Relaxed point defects in La3InS6 (P21212)

Each is one defect in a periodic cell, named by the atoms that it adds and removes. Nearby atoms may have rearranged, and its site needn't be the most stable one. Unless it was free, the lattice is the bulk crystal's, which may come from another functional.

P in place of one S atom (In12La36PS71, charge +1), loosely relaxed in r2SCAN:
120
Lattice="0 0 12.2722 14.0114 0 0 0 17.0011 0" pbc="T T T"
La 3.405 1.775 0.97
S 12.525 1.845 1.012
S 1.649 4.373 1.046
S 11.536 4.817 1.015
La 6.549 4.884 0.969
S 8.438 7.085 1.016
S 2.588 8.279 0.97
In 13.983 8.566 0.975
S 11.393 8.807 1.001
S 5.56 9.971 1
S 2.466 12.228 0.996
La 7.495 12.239 1.034
S 12.402 12.657 1.009
La 4.308 14.592 1.045
S 1.474 15.226 1.001
S 7.244 15.35 1.024
La 9.69 2.466 1.105
La 10.468 15.146 1.063
P 6.337 1.954 1.567
In 13.982 0.014 1.742
In 6.922 8.474 2.49
S 5.098 3.201 2.825
La 2.516 6.284 3.018
S 0.254 10.249 3.049
La 3.483 10.431 3.032
La 11.308 10.932 3.049
S 9.632 0.305 3.112
S 1.432 1.498 3.143
La 13.534 3.76 3.055
S 8.653 4.193 3.122
S 5.409 6.575 3.101
La 10.521 6.65 3.063
S 13.689 6.807 3.052
S 8.467 10.309 3.084
S 5.413 12.864 3.072
La 0.482 13.272 3.05
S 9.46 13.308 3.081
S 12.562 15.514 3.132
In 6.988 0.008 3.185
S 4.314 16.606 3.153
S 1.748 4.376 5.003
S 5.57 9.957 5.041
S 12.551 1.847 5.105
S 11.565 4.816 5.11
S 8.428 7.018 5.08
S 2.587 8.269 5.109
In 13.983 8.561 5.123
S 11.384 8.808 5.108
S 2.46 12.202 5.094
La 7.503 12.228 5.123
S 12.4 12.645 5.101
La 4.306 14.547 5.147
S 1.469 15.171 5.115
S 7.284 15.272 5.135
La 3.559 1.756 5.153
La 9.719 2.414 5.157
La 6.568 4.741 5.168
La 10.481 15.131 5.151
S 6.771 1.735 5.261
In 0 0.006 5.777
In 6.994 8.502 6.511
S 4.539 3.681 7.149
La 13.545 3.767 7.135
La 2.71 6.089 7.124
La 10.538 6.639 7.149
S 13.76 6.78 7.123
La 3.476 10.389 7.132
La 0.483 13.263 7.146
In 7.021 0.014 7.178
S 9.633 0.283 7.214
S 1.457 1.504 7.173
S 8.625 4.142 7.203
S 5.535 6.661 7.185
S 0.257 10.248 7.16
S 8.493 10.311 7.176
La 11.326 10.923 7.153
S 5.409 12.828 7.174
S 9.484 13.288 7.171
S 12.578 15.533 7.222
S 4.4 16.689 7.184
S 5.566 9.981 9.141
S 7.287 15.189 9.125
La 3.52 1.88 9.211
S 12.528 1.859 9.172
S 1.607 4.386 9.178
La 6.498 4.736 9.227
S 11.548 4.818 9.198
S 8.449 6.992 9.173
S 2.604 8.222 9.179
In 0.002 8.495 9.191
S 11.406 8.789 9.193
S 2.462 12.201 9.186
La 7.509 12.203 9.216
S 12.401 12.658 9.2
La 4.292 14.545 9.211
La 10.494 15.103 9.229
S 1.472 15.178 9.19
S 6.74 1.688 9.25
La 9.699 2.422 9.252
In 13.964 16.988 9.82
In 7.019 8.508 10.546
In 7.005 16.76 11.082
S 1.405 1.489 11.216
S 4.512 3.703 11.241
La 13.52 3.766 11.233
La 2.692 6.089 11.226
La 10.526 6.642 11.238
S 5.506 6.713 11.218
S 13.749 6.783 11.245
S 0.256 10.263 11.216
La 3.486 10.387 11.219
La 11.318 10.93 11.235
La 0.48 13.288 11.241
S 4.429 16.703 11.235
S 9.513 0.324 11.344
S 8.603 4.127 11.289
S 8.487 10.321 11.266
S 5.413 12.86 11.258
S 9.465 13.315 11.276
S 12.533 15.545 11.291

P in place of one S atom (In12La36PS71, charge +3), loosely relaxed in r2SCAN:
120
Lattice="0 0 12.2722 14.0114 0 0 0 17.0011 0" pbc="T T T"
P 6.089 0.297 0.29
S 12.58 1.844 1.005
La 9.846 2.488 1.028
S 1.577 4.36 1.026
S 11.553 4.83 0.998
La 6.477 4.902 1.029
S 8.453 7.037 0.961
S 2.612 8.21 1.019
In 0.007 8.516 1.02
S 11.409 8.811 1.016
S 5.567 10.002 0.999
S 2.434 12.147 1.047
S 12.422 12.667 1.025
La 10.632 15.109 1.042
La 3.323 1.907 1.102
La 7.504 12.189 1.052
S 1.439 15.152 1.053
La 4.174 14.46 1.164
S 6.995 15.576 1.192
In 13.999 16.991 1.706
In 7.02 8.517 2.389
S 9.495 0.319 3.011
S 4.585 3.659 3.026
S 8.511 4.051 2.983
La 10.545 6.68 3.035
S 9.418 13.389 3.036
La 13.51 3.783 3.077
La 2.682 6.094 3.058
S 5.507 6.724 3.093
S 13.746 6.785 3.059
S 0.259 10.234 3.075
La 3.481 10.338 3.076
S 8.509 10.326 3.094
La 11.331 10.937 3.06
S 5.438 12.867 3.126
La 0.476 13.235 3.104
S 1.37 1.464 3.198
S 12.569 15.548 3.161
S 4.389 16.727 3.181
In 6.976 16.846 3.463
S 8.445 7.013 5.019
S 6.714 1.745 5.144
S 12.496 1.847 5.106
La 9.688 2.44 5.102
S 1.62 4.369 5.102
La 6.496 4.797 5.112
S 11.509 4.824 5.065
S 2.612 8.215 5.103
In 0.002 8.512 5.113
S 11.401 8.806 5.095
S 5.572 9.998 5.082
S 2.481 12.19 5.122
S 12.389 12.663 5.118
S 1.482 15.165 5.117
La 3.511 1.885 5.163
La 7.52 12.186 5.162
La 4.286 14.553 5.198
La 10.505 15.125 5.166
S 7.302 15.184 5.274
In 0.013 0.03 5.71
In 7.02 8.497 6.438
In 6.999 0.026 7.107
La 13.522 3.779 7.124
S 8.612 4.195 7.123
La 2.686 6.125 7.148
La 10.528 6.663 7.117
S 13.74 6.787 7.148
S 9.614 0.313 7.162
S 1.425 1.489 7.212
S 4.528 3.735 7.172
S 5.536 6.704 7.173
S 0.281 10.24 7.161
S 8.504 10.282 7.208
La 3.491 10.357 7.159
La 11.35 10.903 7.159
S 5.42 12.848 7.223
La 0.512 13.258 7.169
S 9.512 13.271 7.193
S 12.621 15.554 7.222
S 4.405 16.709 7.225
S 6.736 1.833 8.992
La 9.777 2.525 9.141
S 7.292 15.235 9.094
S 12.557 1.885 9.164
La 3.478 1.963 9.215
S 1.63 4.379 9.197
La 6.51 4.814 9.206
S 11.545 4.855 9.19
S 8.473 6.986 9.2
S 2.614 8.215 9.213
In 0.006 8.516 9.204
S 11.408 8.806 9.213
S 5.569 10.018 9.202
S 2.498 12.191 9.213
La 7.531 12.202 9.243
S 12.424 12.649 9.214
La 4.331 14.533 9.247
La 10.588 15.088 9.21
S 1.544 15.18 9.224
In 0.006 0.01 9.744
In 7.028 8.511 10.542
In 7.494 0.145 10.594
S 9.847 0.352 11.209
S 1.426 1.476 11.248
La 13.539 3.772 11.216
S 5.506 6.714 11.239
La 10.568 6.688 11.231
S 13.758 6.78 11.243
La 3.481 10.348 11.247
La 0.516 13.245 11.246
S 4.603 3.62 11.345
S 8.499 3.984 11.315
La 2.688 6.093 11.253
S 0.267 10.238 11.251
S 8.506 10.321 11.291
La 11.333 10.936 11.253
S 5.445 12.944 11.342
S 9.439 13.376 11.315
S 12.642 15.531 11.276
S 4.304 16.722 11.523

P in place of one S atom (In12La36PS71, atomic moments summing to 0.5 μB), relaxed in r2SCAN:
120
Lattice="0 0 12.2722 14.0114 0 0 0 17.0011 0" pbc="T T T"
S 12.564 1.815 1.013
La 9.745 2.375 1.025
S 1.574 4.38 1.013
La 6.456 4.787 1.026
S 11.525 4.788 1.003
S 8.446 6.994 0.977
S 2.606 8.218 1.004
In 0 8.505 1.006
S 11.401 8.785 1.005
S 5.563 10 0.967
S 2.491 12.206 1.001
La 7.505 12.245 1.027
S 12.417 12.623 1.01
La 4.344 14.615 1.038
S 1.49 15.182 1.018
S 7.297 15.251 1.033
P 6.655 1.631 1.056
La 3.459 1.911 1.06
La 10.493 15.113 1.051
In 0.007 16.986 1.751
In 7.006 8.506 2.354
S 8.534 4.053 3.014
La 2.668 6.096 3.05
La 10.536 6.643 3.031
La 3.486 10.376 3.034
In 7.036 0.029 3.1
S 9.68 0.275 3.095
S 1.423 1.502 3.146
S 4.506 3.724 3.102
La 13.509 3.751 3.064
S 5.516 6.7 3.078
S 13.729 6.774 3.05
S 0.271 10.229 3.052
S 8.487 10.319 3.071
La 11.331 10.915 3.055
S 5.411 12.87 3.077
La 0.508 13.249 3.054
S 9.487 13.295 3.09
S 12.578 15.481 3.119
S 4.37 16.72 3.086
S 8.45 6.991 5.044
S 12.524 1.821 5.116
La 3.525 1.872 5.143
La 9.672 2.402 5.116
S 1.592 4.377 5.106
La 6.504 4.747 5.121
S 11.508 4.796 5.071
S 2.604 8.213 5.096
In 14.007 8.504 5.099
S 11.398 8.783 5.095
S 5.561 10.005 5.06
S 2.484 12.203 5.091
La 7.505 12.25 5.122
S 12.419 12.628 5.106
La 4.322 14.603 5.124
La 10.498 15.128 5.142
S 1.477 15.18 5.112
S 7.28 15.282 5.121
S 6.727 1.739 5.166
In 0.007 0.008 5.822
In 7.006 8.501 6.432
La 13.511 3.75 7.144
La 2.678 6.092 7.147
La 10.523 6.621 7.125
S 13.729 6.772 7.141
S 0.266 10.228 7.143
La 3.481 10.375 7.125
La 11.325 10.912 7.141
La 0.503 13.255 7.149
In 7.004 0 7.169
S 9.618 0.29 7.172
S 1.447 1.506 7.208
S 4.522 3.713 7.181
S 8.609 4.141 7.163
S 5.531 6.685 7.159
S 8.484 10.313 7.163
S 5.414 12.886 7.173
S 9.48 13.299 7.18
S 12.576 15.505 7.209
S 4.393 16.72 7.181
S 5.559 10.005 9.145
S 6.738 1.739 9.189
S 12.534 1.821 9.191
La 3.522 1.878 9.236
La 9.685 2.411 9.22
S 1.589 4.375 9.192
La 6.509 4.747 9.214
S 11.521 4.8 9.188
S 8.456 6.987 9.168
S 2.603 8.216 9.187
In 14.007 8.503 9.186
S 11.399 8.783 9.185
S 2.487 12.205 9.18
La 7.503 12.249 9.218
S 12.417 12.628 9.19
La 4.328 14.609 9.231
La 10.503 15.123 9.229
S 1.485 15.187 9.201
S 7.285 15.283 9.219
In 14.004 16.997 9.915
In 7.007 8.508 10.523
In 7.074 0.026 11.239
S 9.693 0.276 11.241
La 13.512 3.751 11.229
La 2.671 6.094 11.236
La 10.534 6.631 11.227
S 5.516 6.699 11.236
S 13.732 6.773 11.234
S 0.271 10.23 11.233
La 3.486 10.379 11.218
La 11.331 10.911 11.231
La 0.509 13.252 11.239
S 1.436 1.505 11.285
S 4.51 3.719 11.264
S 8.559 4.078 11.298
S 8.488 10.316 11.252
S 5.406 12.87 11.256
S 9.492 13.293 11.262
S 12.581 15.485 11.302
S 4.41 16.755 11.291

P in place of one S atom (In12La36PS71, charge +2, atomic moments summing to 0.5 μB), loosely relaxed in r2SCAN:
120
Lattice="0 0 12.2722 14.0114 0 0 0 17.0011 0" pbc="T T T"
La 3.291 1.774 0.944
La 6.535 4.945 0.939
S 12.564 1.852 1.003
S 1.65 4.37 1.046
S 11.543 4.835 1.016
S 8.435 7.095 1.019
S 2.588 8.278 0.965
In 13.985 8.579 0.969
S 11.394 8.817 1.001
S 5.563 9.965 1.003
S 2.468 12.232 0.992
La 7.498 12.226 1.037
S 12.405 12.663 1.01
La 4.312 14.58 1.048
S 1.491 15.236 1.001
S 7.25 15.378 1.035
La 9.788 2.479 1.059
La 10.478 15.133 1.065
In 13.978 16.996 1.747
P 6.449 2.058 1.769
In 6.916 8.478 2.518
S 5.029 3.213 2.833
La 2.494 6.302 3.025
La 10.532 6.698 3.048
S 13.677 6.816 3.047
S 0.257 10.252 3.049
La 3.481 10.439 3.025
S 9.61 0.308 3.086
S 1.424 1.499 3.141
La 13.529 3.775 3.061
S 8.563 4.087 3.059
S 5.396 6.569 3.1
S 8.48 10.305 3.081
La 11.314 10.946 3.052
S 5.426 12.871 3.078
La 0.489 13.274 3.051
S 9.459 13.312 3.083
S 12.56 15.518 3.141
S 4.345 16.643 3.117
In 7 16.916 3.249
S 1.753 4.368 5.002
S 8.423 6.998 5.049
S 5.577 9.945 5.026
S 12.543 1.849 5.1
S 11.518 4.812 5.072
S 2.588 8.271 5.109
In 13.986 8.567 5.123
S 11.385 8.808 5.098
S 2.466 12.211 5.093
La 7.517 12.207 5.128
S 12.408 12.655 5.106
La 4.308 14.548 5.144
S 1.482 15.193 5.106
La 3.532 1.73 5.18
La 9.705 2.388 5.154
La 6.551 4.738 5.181
La 10.491 15.112 5.16
S 7.291 15.244 5.181
S 6.752 1.711 5.274
In 14.001 0.007 5.779
In 6.996 8.487 6.498
La 13.535 3.778 7.122
La 2.692 6.091 7.131
La 10.531 6.641 7.134
S 13.745 6.778 7.113
La 3.475 10.384 7.125
La 0.493 13.271 7.147
In 7.018 0.016 7.208
S 9.633 0.278 7.212
S 1.443 1.506 7.186
S 4.53 3.674 7.152
S 8.615 4.138 7.19
S 5.531 6.652 7.178
S 0.258 10.252 7.157
S 8.498 10.289 7.171
La 11.332 10.918 7.15
S 5.406 12.828 7.171
S 9.491 13.277 7.179
S 12.584 15.537 7.234
S 4.398 16.683 7.199
S 5.564 9.983 9.132
S 7.29 15.181 9.13
La 3.52 1.872 9.213
S 12.526 1.871 9.168
La 9.7 2.423 9.238
S 1.61 4.38 9.18
La 6.497 4.731 9.22
S 11.535 4.822 9.19
S 8.447 6.982 9.165
S 2.6 8.224 9.178
In 0 8.499 9.185
S 11.406 8.787 9.19
S 2.469 12.203 9.183
La 7.515 12.19 9.212
S 12.407 12.662 9.196
La 4.298 14.541 9.22
La 10.5 15.093 9.235
S 1.487 15.187 9.197
S 6.742 1.691 9.259
In 13.943 16.978 9.786
In 7.022 8.513 10.527
In 7.037 16.753 11.071
S 1.389 1.484 11.196
La 13.524 3.78 11.218
La 2.684 6.095 11.22
S 5.493 6.719 11.187
La 10.525 6.657 11.229
S 13.749 6.787 11.242
S 0.26 10.265 11.21
La 3.491 10.388 11.218
La 11.326 10.934 11.23
La 0.485 13.288 11.238
S 9.535 0.324 11.339
S 4.528 3.666 11.295
S 8.593 4.117 11.297
S 8.494 10.313 11.264
S 5.426 12.866 11.263
S 9.461 13.315 11.283
S 12.541 15.547 11.293
S 4.46 16.743 11.283
